Relaxed structures: Cu9In4 with Pt on 4 of 36 Cu sites and Al on 6 of 16 In sites

The cell and atoms relaxed within their starting symmetry. The learned potential PET-MAD chose the sites of any additives.

The crystal (Al6Cu32In10Pt4), relaxed in r2SCAN:
{"group": "Cm", "cell": {"a": 12.707, "b": 12.736, "c": 9.007, "beta": 90.19}, "sites": [["Al", "2a", 0.0958, 0, 0.9019], ["Al", "2a", 0.366, 0.5, 0.8751], ["Al", "4b", 0.176, 0.3788, 0.2007], ["Al", "4b", 0.4961, 0.3701, 0.1322], ["Cu", "2a", 0.0131, 0.5, 0.1481], ["Cu", "2a", 0.1, 0.5, 0.4023], ["Cu", "2a", 0.1733, 0.5, 0.6755], ["Cu", "2a", 0.1737, 0.5, 0.9697], ["Cu", "2a", 0.2887, 0, 0.935], ["Cu", "2a", 0.3376, 0, 0.6616], ["Cu", "2a", 0.4039, 0, 0.3983], ["Cu", "2a", 0.495, 0, 0.8599], ["Cu", "2a", 0.4954, 0.5, 0.6477], ["Cu", "2a", 0.4972, 0.5, 0.3552], ["Cu", "4b", 0.002, 0.4004, 0.5968], ["Cu", "4b", 0.0064, 0.3286, 0.323], ["Cu", "4b", 0.023, 0.3193, 0.0414], ["Cu", "4b", 0.1533, 0.1916, 0.2953], ["Cu", "4b", 0.1738, 0.1782, 0.005], ["Cu", "4b", 0.1757, 0.1148, 0.7068], ["Cu", "4b", 0.1798, 0.3251, 0.4917], ["Cu", "4b", 0.3123, 0.3248, 0.0092], ["Cu", "4b", 0.3194, 0.1777, 0.5051], ["Cu", "4b", 0.3261, 0.36, 0.6749], ["Cu", "4b", 0.3491, 0.315, 0.3138], ["In", "2a", 0.1912, 0, 0.4592], ["In", "2a", 0.309, 0.5, 0.4604], ["In", "4b", 0.0084, 0.1893, 0.5317], ["In", "4b", 0.1401, 0.3207, 0.7987], ["In", "4b", 0.3361, 0.1284, 0.1743], ["In", "4b", 0.3644, 0.1731, 0.8144], ["Pt", "2a", 0.1527, 0, 0.1648], ["Pt", "2a", 0.3382, 0.5, 0.1588], ["Pt", "4b", 0.4925, 0.3408, 0.8482]]}
